Relaxed structures from a DFT study of Ga on Zn's site next to a vacancy of Zn in ZnO (P63mc)

They can include metastable forms, forms that only their symmetry keeps from distorting, and reference structures, such as a clean host or a free molecule. Many lattices were held, and may come from another functional. Learned potentials proposed many of the starting structures, and made any amorphous part.

A supercell with the defect (1 Ga, 70 O and 68 Zn atoms, charge -1), relaxed in r2SCAN:
139
Lattice="0 11.2078 -5.2115 8.0885 -8.4059 -5.2115 -8.0885 -8.4059 -5.2115" pbc="T T T"
O -0.008 -9.335 -13.664
O -0.004 -3.715 -13.65
Zn -3.232 -1.875 -13.052
Zn 0.031 -7.471 -13.027
Zn -1.613 -4.671 -13.04
Zn 1.635 -4.684 -13.022
Zn -0.007 -1.861 -13.013
Zn 3.231 -1.866 -13.022
O 0.009 -13.104 -11.053
O -3.24 -7.468 -11.051
O -0.013 -7.463 -11.063
O -1.631 -4.654 -11.061
O 1.603 -4.658 -11.057
O -3.241 -1.843 -11.087
O -1.647 0.926 -11.074
O -4.949 0.991 -11.054
O -1.613 -10.272 -11.049
O 1.601 -10.294 -11.045
O -0.009 -1.859 -11.04
O 3.231 -1.866 -11.042
O 1.603 0.932 -11.042
O 4.877 0.93 -11.047
O 3.233 -7.468 -10.745
Zn 3.234 1.878 -10.46
Zn -0.001 -14.952 -10.399
Zn -1.605 -12.145 -10.436
Zn 1.616 -12.143 -10.416
Zn 0.012 -9.328 -10.425
Zn -1.618 -6.523 -10.433
Zn 1.624 -6.54 -10.439
Zn -3.24 -3.697 -10.414
Zn -0.009 -3.732 -10.422
Zn 3.229 -3.747 -10.423
Zn -4.853 -0.921 -10.375
Zn -1.634 -0.928 -10.407
Zn 1.611 -0.932 -10.411
Zn 4.847 -0.936 -10.415
Zn -0.034 1.85 -10.405
Ga -6.468 1.872 -10.407
Zn -3.248 1.864 -10.362
Zn 6.475 1.867 -10.408
O -6.656 1.984 -8.613
O -1.618 -12.139 -8.463
O -3.245 -9.34 -8.453
O -1.621 -6.544 -8.458
O -6.491 -3.753 -8.451
O -4.858 -1.096 -8.501
O 3.241 1.871 -8.47
O -3.101 1.956 -8.487
O 1.62 4.663 -8.474
O 4.855 4.667 -8.479
O 1.609 -12.148 -8.44
O 3.231 -9.386 -8.429
O -0.01 -9.341 -8.449
O -4.852 -6.523 -8.447
O 1.575 -6.52 -8.415
O 4.893 -6.518 -8.43
O -3.211 -3.751 -8.444
O 0.001 -3.731 -8.442
O 3.231 -3.736 -8.442
O 6.476 -3.724 -8.448
O -1.602 -0.941 -8.438
O 1.623 -0.938 -8.432
O 4.851 -0.935 -8.439
O 0.022 1.857 -8.435
O 6.456 1.862 -8.443
O -4.859 4.684 -8.449
O -1.61 4.7 -8.432
Zn 3.237 -7.474 -7.95
Zn -4.852 -10.276 -7.845
Zn -1.624 -10.277 -7.826
Zn 1.609 -10.276 -7.815
Zn 4.848 -10.279 -7.821
Zn -3.235 -7.468 -7.829
Zn -0.011 -7.479 -7.808
Zn -1.611 -4.679 -7.813
Zn 1.612 -4.669 -7.81
Zn 4.857 -4.666 -7.831
Zn -4.851 -4.636 -7.832
Zn -0.004 -1.866 -7.807
Zn 3.238 -1.874 -7.817
Zn 6.477 -1.861 -7.814
Zn -6.448 -1.843 -7.816
Zn -3.259 -1.83 -7.817
Zn -1.662 0.937 -7.812
Zn 1.627 0.939 -7.822
Zn 4.846 0.938 -7.819
Zn -3.249 3.707 -7.807
Zn -0.01 3.727 -7.835
Zn 3.237 3.738 -7.836
Zn -1.616 6.545 -7.812
Zn 1.623 6.525 -7.845
O -3.251 -7.478 -5.865
O 3.24 -7.478 -5.906
O 3.242 3.754 -5.855
O 1.618 6.553 -5.879
O -6.463 -7.56 -5.845
O -0.018 -7.489 -5.828
O 6.493 -7.486 -5.841
O -4.866 -4.688 -5.845
O -1.619 -4.692 -5.834
O 1.617 -4.672 -5.827
O 4.861 -4.668 -5.843
O -3.224 -1.894 -5.829
O 0.001 -1.873 -5.827
O 3.239 -1.869 -5.837
O -1.593 0.932 -5.825
O 1.633 0.943 -5.837
O -3.224 3.768 -5.825
O 0.013 3.751 -5.848
O -1.605 6.569 -5.833
O 0.086 9.383 -5.844
Zn 1.624 -6.564 -5.251
Zn 4.845 -6.552 -5.253
Zn -4.854 -0.926 -5.259
Zn -3.241 1.87 -5.261
Zn -1.636 -6.563 -5.188
Zn -4.835 -6.539 -5.205
Zn -3.24 -3.751 -5.213
Zn -0.01 -3.748 -5.215
Zn 3.24 -3.743 -5.222
Zn -1.632 -0.93 -5.215
Zn 1.618 -0.928 -5.233
Zn 4.859 -0.93 -5.22
Zn 0.005 1.883 -5.223
Zn 3.242 1.893 -5.216
Zn -1.605 4.684 -5.22
Zn 1.628 4.697 -5.21
Zn 0.024 7.461 -5.204
O -3.236 -3.743 -3.232
O 0.005 -3.728 -3.234
O 3.238 -3.729 -3.242
O -1.612 -0.942 -3.225
O 1.623 -0.929 -3.245
O 0.011 1.862 -3.235
Zn 0.005 -1.867 -2.646
Zn -1.612 0.933 -2.617
Zn 1.629 0.941 -2.647
Zn -0.004 3.735 -2.611
